Relaxed structures: amorphous Sb45S55

A learned potential made each cell by melting and quenching, and DFT then relaxed it at 0 K.

A cell of the glass, with its volume free (S54Sb44), relaxed in r2SCAN+rVV10:
98
Lattice="14.0862 0 0 0 14.0862 0 0 0 14.0862" pbc="T T T"
S 8.809 8.672 0.143
Sb 9.597 12.698 0.059
S 12.051 0.768 0.534
Sb 10.162 2.38 0.616
Sb 10.912 6.743 0.63
S 3.066 12.561 0.695
S 8.392 0.607 0.866
S 12.572 4.794 1.044
S 12.537 10.591 0.998
S 4.39 1.588 1.355
S 3.465 8.33 1.375
S 1.87 3.757 1.623
Sb 1.231 9.625 1.729
Sb 5.195 13.346 1.683
S 7.16 3.494 1.884
Sb 5.158 4.867 2.364
S 6.529 6.923 2.372
S 6.207 10.393 2.825
Sb 11.748 9.809 3.312
S 0.285 7.985 3.351
S 10.069 11.683 3.36
Sb 9.293 4.951 3.576
Sb 4.835 8.506 3.603
Sb 11.889 13.328 3.552
S 10.072 2.595 3.776
Sb 0.865 4.125 3.847
Sb 2.462 0.693 3.909
S 13.632 2.011 3.905
S 9.037 8.465 4.115
S 4.665 13.641 4.113
S 13.434 11.482 4.209
S 2.735 10.283 4.514
S 2.927 2.982 4.718
S 11.191 5.822 4.945
Sb 7.573 10.379 4.917
S 3.007 6.556 5.258
S 7.606 4.661 5.376
Sb 1.377 8.433 5.542
Sb 11.801 2.47 5.562
S 11.17 0.081 5.763
Sb 7.603 2.192 5.778
S 6.049 8.878 6.092
Sb 9.923 7.49 6.204
S 1.922 13.976 6.167
S 12.096 8.723 6.292
Sb 3.269 11.897 6.443
S 9.823 11.187 6.985
S 0.524 4.891 7.056
Sb 2.998 4.939 7.204
Sb 13.553 12.424 7.176
S 6.86 12.936 7.298
S 5.835 2.558 7.464
S 9.364 2.25 7.563
S 1.391 10.978 7.804
Sb 0.017 2.705 8.126
Sb 11.794 10.308 8.181
S 11.396 5.119 8.442
S 6.469 6.467 8.537
Sb 6.814 8.893 8.7
Sb 8.494 12.03 8.87
Sb 5.277 13.852 8.99
S 2.223 2.269 9.065
S 2.824 6.518 9.096
Sb 4.183 10.017 9.196
Sb 7.31 3.367 9.314
Sb 12.483 7.106 9.33
Sb 9.763 0.467 9.435
S 13.416 13.33 9.539
Sb 12.466 3.775 10.322
Sb 4.918 6.251 10.396
S 5.17 11.855 10.499
S 5.128 3.805 10.574
S 10.451 7.727 10.662
Sb 1.373 12.562 10.713
Sb 7.289 0.893 10.841
S 13.764 5.78 10.981
S 0.827 10.2 11.223
Sb 2.449 3.258 11.322
S 6.777 8.869 11.393
Sb 2.84 8.758 11.497
S 10.561 12.924 11.804
Sb 10.304 5.643 12.043
Sb 12.127 0.756 12.138
S 3.425 1.123 12.109
Sb 8.802 10.01 12.138
S 7.934 5.287 12.154
S 10.074 2.389 12.278
S 0.205 2.785 12.478
S 0.288 13.165 12.883
S 7.495 11.835 13.196
Sb 12.489 8.84 13.365
Sb 4.738 9.554 13.603
Sb 6.759 7.209 13.715
Sb 6.039 2.725 13.883
Sb 0.585 4.908 13.945
S 4.695 4.817 13.982
S 0.655 8.028 14.005
Sb 1.951 0.624 14.076

A cell of the glass, with its volume free (S56Sb46), relaxed in r2SCAN+rVV10:
102
Lattice="14.154 0 0 0 14.154 0 0 0 14.154" pbc="T T T"
S 10.421 11.527 0.052
S 7.203 6.626 0.21
S 0.512 4.358 0.307
S 12.727 0.115 0.389
Sb 0.955 0.927 0.707
S 3.744 5.263 0.704
S 1.486 12.697 0.661
S 7.094 13.469 0.658
S 0.012 7.833 0.931
Sb 7.759 1.592 1.317
Sb 3.895 12.731 1.308
S 3.893 1.099 1.495
Sb 13.049 5.687 1.559
S 2.645 10.073 1.655
Sb 11.243 2.575 1.796
Sb 5.954 5.179 1.794
S 8.531 9.233 2.014
Sb 6.049 9.58 1.967
Sb 2.221 3.926 2.165
Sb 12.837 9.512 2.276
S 9.42 4.16 2.546
Sb 2.815 7.699 2.655
Sb 8.846 11.647 2.722
Sb 12.469 13.347 2.652
S 5.383 7.556 3.241
S 10.583 0.658 3.305
S 1.144 5.62 3.562
Sb 1.222 10.727 3.609
S 11.87 7.723 3.698
S 0.122 0.435 3.8
S 6.59 11.118 3.847
S 3.589 12.646 3.78
Sb 3.798 0.96 4.017
S 6.245 0.881 4.06
S 12.533 3.706 4.08
S 4.276 4.099 4.191
S 10.765 11.067 4.294
Sb 6.556 3.326 4.73
Sb 10.196 4.943 4.792
S 2.299 8.828 4.817
Sb 9.982 8.85 5.014
S 7.826 6.101 5.318
Sb 12.941 1.795 5.465
S 9.592 2.963 6.17
Sb 1.753 4.905 6.163
Sb 13.596 8.541 6.2
Sb 7.951 12.925 6.172
Sb 6.321 9.306 6.427
S 0.828 2.64 6.562
S 13.82 6.156 6.917
S 5.917 2.924 7.044
S 11.284 8.618 7.092
Sb 5.289 13.575 7.114
S 8.251 10.64 7.166
Sb 0.751 11.897 7.3
Sb 12.041 12.828 7.543
Sb 4.169 10.985 7.624
Sb 8.506 6.322 7.662
S 8.782 0.047 8.141
Sb 8.07 3.363 8.151
S 0.324 9.668 8.304
Sb 4.668 5.845 8.374
S 6.663 7.803 8.48
S 3.193 7.81 8.632
S 2.448 4.443 8.767
S 12.685 0.678 8.862
S 3.113 0.756 8.998
Sb 11.818 4.159 9.139
Sb 11.812 10.645 9.549
Sb 1.354 6.522 9.578
Sb 6.815 13.685 9.612
S 5.052 10.874 9.906
Sb 1.383 13.339 9.887
S 11.273 6.367 10.1
S 6.372 1.903 10.306
S 10.239 2.956 10.615
S 13.76 3.838 10.611
S 9.53 11.282 10.558
Sb 11.221 0.656 10.82
S 7.639 5.531 10.983
Sb 4.017 1.748 11.057
S 13.163 11.978 11.2
Sb 5.14 5.504 11.296
S 1.359 9.173 11.435
Sb 3.352 11.722 11.469
Sb 8.394 9.326 11.561
S 2.269 5.733 11.811
S 4.975 7.928 11.833
Sb 12.917 6.42 11.947
S 12.018 8.873 12.032
S 4.436 13.796 12.299
S 0.997 1.29 12.404
Sb 12.901 2.36 12.454
S 6.995 10.896 12.827
Sb 13.846 10.295 12.899
Sb 8.581 12.777 12.876
Sb 2.826 7.796 12.991
Sb 8.342 4.734 13.201
S 11.439 5.645 13.73
S 9.734 1.731 14.035
S 6.432 3.229 13.982
Sb 10.179 9.069 13.972

A cell of the glass, with its volume free (S54Sb44), relaxed in r2SCAN+rVV10:
98
Lattice="13.9936 0 0 0 13.9936 0 0 0 13.9936" pbc="T T T"
S 1.368 9.144 0.183
Sb 7.874 10.11 0.423
S 9.111 12.276 0.351
S 0.712 12.87 0.366
Sb 11.783 3.89 0.685
S 13.351 1.884 0.753
Sb 2.873 0.023 0.901
Sb 1.797 2.771 0.94
S 6.969 5.841 1.005
Sb 11.341 11.634 1.254
S 9.959 2.432 1.422
Sb 6.658 1.902 1.512
S 4.561 3.142 1.945
Sb 13.873 8.1 1.918
S 10.476 9.411 2.007
S 6.312 10.696 2.318
S 12.328 4.964 2.796
Sb 2.823 10.357 2.925
Sb 11.153 0.989 3.023
Sb 5.566 5.252 2.98
Sb 1.893 6.279 2.979
S 5.84 0.247 3.144
S 3.639 7.981 3.284
S 2.712 13.4 3.268
Sb 7.581 12.55 3.416
S 0.484 9.935 3.543
S 7.519 3.888 3.672
Sb 0.331 13.811 3.678
Sb 1.13 2.519 3.979
Sb 9.45 6.179 4.258
Sb 9.75 9.867 4.344
Sb 12.414 3.142 4.547
S 11.426 11.712 4.676
S 9.299 0.893 4.752
S 7.252 7.259 4.792
S 0.795 6.142 5.202
S 10.968 7.979 5.26
S 3.334 11.044 5.282
Sb 5.541 9.98 5.516
S 4.628 2.5 5.806
S 6.936 12.058 5.777
S 4.228 5.971 5.965
Sb 7.423 3.464 6.119
S 9.711 4.746 6.239
Sb 1.713 8.15 6.288
Sb 10.308 13.266 6.299
Sb 0.263 12.953 6.436
S 12.374 0.626 6.514
Sb 4.076 0.244 6.757
Sb 6.52 6.115 6.964
Sb 3.294 4.073 7.2
S 1.711 0.799 7.276
S 13.536 8.941 7.309
S 13.163 4.214 7.838
S 5.289 9.274 7.864
Sb 10.194 10.137 7.948
S 7.958 1.197 8.278
Sb 11.472 5.94 8.381
S 9.134 7.994 8.546
S 2.182 7.213 8.568
S 2.004 11.078 8.663
S 5.23 4.17 8.836
S 4.335 0.678 9.161
S 8.398 11.307 9.215
Sb 13.806 2.429 9.363
Sb 0.722 8.979 9.445
Sb 4.268 10.99 9.477
Sb 10.1 1.85 9.558
S 11.894 10.709 9.642
Sb 9.241 4.675 9.804
Sb 6.617 0.149 10.031
Sb 7.584 9.133 10.161
S 12.842 6.61 10.386
S 1.601 3.737 10.474
Sb 4.215 5.322 10.758
S 0.154 13.801 10.915
S 3.855 9.155 11.176
S 12.29 2.816 11.357
S 6.398 6.257 11.527
Sb 10.351 11.39 11.482
S 9.352 0.87 11.645
Sb 2.582 1.953 11.874
Sb 7.06 2.257 11.932
S 9.416 9.118 11.92
S 3.419 12.576 11.927
S 9.845 5.222 12.126
Sb 1.018 11.817 12.137
S 4.582 3.389 12.27
Sb 11.625 6.92 12.427
Sb 12.46 0.652 12.541
S 6.581 11.179 12.49
Sb 1.6 7.257 12.613
Sb 4.312 10.605 13.145
S 12.224 10.774 13.095
S 6.054 0.617 13.475
Sb 5.536 7.262 13.628
S 13.841 5.921 13.689
S 3.382 6.047 13.896

A cell of the glass, with its volume free (S56Sb46), relaxed in r2SCAN+rVV10:
102
Lattice="14.2448 0 0 0 14.2448 0 0 0 14.2448" pbc="T T T"
Sb 6.95 2.176 0.086
S 12.995 6.779 0.135
S 9.328 7.674 0.081
Sb 5.744 10.829 0.158
S 10.751 2.423 0.336
S 5.333 0.356 0.427
S 2.055 2.042 0.388
Sb 13.87 4.55 0.623
Sb 2.927 8.877 0.978
S 5.234 3.765 1.114
S 1.911 5.334 1.117
Sb 6.35 5.949 1.087
S 11.883 13.386 1.181
Sb 12.816 1.42 1.366
S 8.495 10.393 1.771
Sb 10.9 6.078 2.002
S 5.038 9.535 2.151
S 8.605 14.145 2.152
Sb 6.276 13.334 2.304
S 0.848 13.728 2.252
S 1.042 10.232 2.448
Sb 13.892 7.575 2.871
S 11.513 8.361 2.867
Sb 9.698 12.109 3.034
S 12.96 5.171 3.247
Sb 13.151 12.71 3.38
S 8.905 5.598 3.552
Sb 7.319 2.532 3.795
Sb 5.614 6.773 3.794
S 3.194 7.195 3.75
S 5.472 0.894 3.9
S 3.364 3.437 4.035
S 3.799 12.293 3.964
Sb 11.927 1.061 4.153
Sb 2.173 14.12 4.329
Sb 2.153 10.506 4.584
Sb 2.047 5.261 4.86
S 8.265 11.867 5.052
S 13.993 1.938 5.205
Sb 5.386 4.266 5.231
Sb 8.802 7.369 5.25
S 0.04 8.181 5.333
S 0.739 12.413 5.537
S 8.426 1.487 5.745
S 11.026 6.779 6.22
Sb 12.16 8.936 6.22
Sb 5.855 10.074 6.334
Sb 6.647 14.18 6.42
S 7.596 5.711 6.672
S 10.898 3.187 6.824
S 11.485 13.666 6.783
Sb 13.392 3.609 6.975
S 4.553 8.038 6.968
Sb 9.697 11.802 7.117
Sb 3.379 1.087 7.375
Sb 3.427 5.387 7.512
S 7.748 9.394 7.684
S 5.671 1.625 8.014
S 2.384 3.187 8.137
S 4.844 11.538 8.08
S 8.179 13.275 8.325
Sb 6.151 6.837 8.366
Sb 1.112 8.348 8.397
S 0.403 14.199 8.495
Sb 10.839 1.005 8.568
Sb 10.141 4.89 8.594
S 12.9 8.701 8.597
Sb 13.383 12.056 8.87
Sb 13.365 2.194 9.496
S 8.341 3.314 9.463
S 1.219 6.189 9.487
Sb 2.585 13.752 9.676
Sb 6.515 11.12 9.852
S 11.404 12.951 10.054
S 11.935 4.342 10.152
Sb 10.062 9.52 10.464
S 9.017 7.234 10.568
Sb 7.098 0.535 10.818
S 5.223 9.145 10.767
Sb 2.005 9.857 10.806
S 0.11 11.463 11.064
S 2.57 1.427 11.182
Sb 7.136 4.594 11.17
S 5.449 12.999 11.278
Sb 14.013 6.575 11.476
S 5.84 2.46 12.015
S 11.782 8.853 12.02
S 0.477 4.293 12.314
S 8.807 10.657 12.297
Sb 10.509 1.321 12.405
Sb 10.536 6.477 12.439
S 1.364 8.215 12.49
S 13.679 0.673 12.579
Sb 12.057 13.094 12.695
Sb 6.517 8.451 12.757
S 8.418 0.012 12.857
S 8.709 4.508 12.968
Sb 1.819 0.125 13.11
Sb 2.803 4.076 13.447
S 3.373 10.779 13.703
S 4.673 7.033 13.783
Sb 10.303 9.912 14.217

A cell of the glass, with its volume free (S54Sb44), relaxed in r2SCAN+rVV10:
98
Lattice="14.0036 0 0 0 14.0036 0 0 0 14.0036" pbc="T T T"
Sb 0.286 5.03 0.028
S 2.296 3.524 0.188
S 11.05 6.728 0.213
S 8.89 9.673 0.261
Sb 8.668 4.381 0.437
Sb 13.153 1.274 0.531
Sb 6.307 2.687 0.998
S 1.366 6.989 1.018
Sb 2.674 13.886 0.981
S 7.398 0.499 1.199
S 7.546 6.513 1.213
Sb 0.385 10.496 1.418
Sb 9.612 7.797 1.893
S 4.36 12.325 1.961
S 11.282 1.389 2.141
S 0.702 12.928 2.147
S 12.052 10.251 2.18
Sb 3.319 3.967 2.348
S 13.391 4.385 2.263
Sb 10.515 13.142 2.829
Sb 6.403 9.853 2.859
Sb 5.963 13.816 3.138
Sb 1.19 5.768 3.236
S 2.782 1.826 3.449
S 1.125 9.572 3.556
S 9.656 5.41 3.73
S 7.377 11.906 3.76
Sb 7.152 5.588 3.963
S 4.336 9.512 4.165
S 12.306 7.434 4.255
Sb 0.176 1.739 4.361
S 6.594 3.115 4.394
S 12.454 12.812 4.385
S 9.195 0.243 4.617
S 7.437 8.388 4.639
Sb 12.709 9.955 4.645
S 4.231 6.234 4.672
Sb 2.764 11.396 4.913
Sb 10.28 2.403 5.396
S 10.128 10.694 5.444
S 1.148 3.758 5.546
Sb 10.452 6.807 5.656
S 1.102 13.865 5.722
Sb 4.996 4.148 6.03
Sb 5.329 7.95 6.083
S 12.349 1.559 6.375
S 4.39 12.872 6.504
Sb 11.142 12.919 6.55
S 6.96 5.68 6.579
Sb 13.906 5.66 6.582
Sb 3.044 0.918 6.736
S 2.186 9.721 6.69
S 11.576 4.898 6.785
Sb 7.081 0.767 6.854
S 6.72 10.71 6.916
Sb 8.899 9.807 7.45
S 9.114 2.008 7.569
S 13.193 11.789 7.552
S 12.261 8.274 8.063
S 5.611 2.193 8.33
S 4.04 5.592 8.47
Sb 6.883 12.488 8.724
Sb 2.615 10.998 8.786
S 9.325 11.82 8.824
S 1.959 0.43 8.931
S 0.411 4.884 8.892
Sb 2.017 6.733 9.412
Sb 12.543 10.457 9.474
S 4.184 9.258 9.775
Sb 11.277 0.651 9.891
Sb 7.22 3.347 9.912
Sb 6.006 6.122 9.867
Sb 11.487 6.742 9.852
Sb 2.53 2.451 10.151
S 0.841 10 10.191
Sb 12.541 3.131 10.906
S 9.836 8.301 10.926
S 12.943 13.15 10.917
S 7.381 0.011 11.067
S 7.31 10.536 11.169
Sb 3.934 12.811 11.445
S 13.116 7.387 11.548
S 2.296 5.566 11.56
S 0.616 2.136 11.685
S 3.883 1.258 11.961
Sb 3.443 8.975 12.132
Sb 9.418 1.022 12.154
Sb 5.63 3.276 12.234
S 7.87 4.95 12.223
Sb 4.503 6.22 12.417
Sb 7.227 8.65 12.72
Sb 11.376 8.737 12.806
Sb 6.556 12.276 12.756
S 2.205 12.301 13.106
S 11.687 2.843 13.228
S 10.039 12.905 13.243
Sb 12.465 12.708 13.269
S 5.2 9.76 13.723

A cell of the glass, with its volume free (S56Sb46), relaxed in r2SCAN+rVV10:
102
Lattice="14.1454 0 0 0 14.1454 0 0 0 14.1454" pbc="T T T"
S 11.987 0.654 0.441
Sb 6.232 4 0.43
S 4.608 13.731 0.365
Sb 5.754 8.461 0.555
Sb 12.813 8.326 0.834
S 7.719 11.147 0.924
S 0.367 6.549 1.038
S 11.404 11.207 1.229
S 0.634 2.432 1.398
S 3.978 6.892 1.391
S 4.139 3.091 1.515
S 11.243 3.873 1.502
S 7.76 2.472 1.641
Sb 9.514 12.762 1.641
S 7.453 7.143 1.711
Sb 1.66 13.3 1.817
Sb 2.295 10.384 1.96
Sb 12.65 2.109 2.539
S 11.398 7.294 2.525
Sb 5.853 11.572 2.488
S 0 9.58 2.695
Sb 5.117 1.214 2.759
Sb 9.312 3.946 3.029
Sb 1.872 4.902 3.147
Sb 8.581 8.825 3.224
S 13.955 13.266 3.497
Sb 12.5 11.288 3.568
S 3.232 13.965 3.635
S 13.755 4.489 4.093
S 6.496 9.826 4.126
S 9.457 12.127 4.056
Sb 7.405 13.476 4.153
S 3.06 10.34 4.287
S 9.998 2.126 4.497
Sb 4.061 8.041 4.534
Sb 12.864 6.826 4.566
S 1.864 6.888 4.722
S 8.086 7.088 4.92
S 4.626 2.341 5.138
Sb 2.055 2.741 5.111
Sb 5.168 4.777 5.509
S 10.952 9.079 5.64
S 11.233 5.433 5.79
S 14.058 10.412 6
Sb 8.116 1.77 6.218
Sb 5.753 12.137 6.275
Sb 1.313 12.65 6.38
Sb 9.728 7.185 6.724
Sb 7.634 4.496 7.008
S 4.452 8.355 6.955
Sb 2.744 4.689 7.09
S 13.402 2.796 7.377
S 13.393 13.453 7.441
Sb 12.133 10.301 7.535
S 6.085 14.122 7.731
S 2.417 0.651 7.758
Sb 2.202 9.051 7.787
S 7.127 10.792 7.78
S 2.801 11.435 8.062
S 9.735 13.009 8.17
Sb 10.098 1.302 8.381
Sb 12.974 4.88 8.594
Sb 4.204 2.807 8.667
S 12.604 8.146 8.651
Sb 0.282 1.064 8.87
S 7.329 7.275 9.267
Sb 7.533 12.775 9.251
S 10.628 4.747 9.518
S 4.741 5.196 9.572
S 13.966 11.064 9.838
Sb 7.128 4.854 9.883
S 8.373 1.548 10.127
Sb 9.378 8.547 10.18
S 2.562 8.76 10.282
S 2.525 2.655 10.49
Sb 2.023 5.045 10.739
Sb 5.775 9.036 10.766
S 13.774 4.237 10.874
Sb 13.358 8.946 10.929
Sb 2.154 11.15 10.978
S 11.847 1.126 11.114
S 4.402 14.051 11.066
S 7.889 10.214 11.281
Sb 11.727 12.424 11.259
S 11.274 9.951 11.886
Sb 11.06 4.429 11.989
Sb 9.71 1.191 12.286
S 0.855 0.091 12.471
S 6.014 7.289 12.541
S 4.593 10.665 12.525
S 9.564 12.895 12.529
S 6.087 2.54 12.595
S 11.825 6.673 12.62
Sb 5.883 12.77 12.582
S 8.775 5.155 12.715
Sb 3.848 1.485 12.897
Sb 9.456 7.522 12.89
S 2.55 4.837 13.109
S 0.87 10.486 13.076
Sb 13.578 1.975 13.204
Sb 13.53 12.525 13.658
Sb 2.282 7.193 13.785
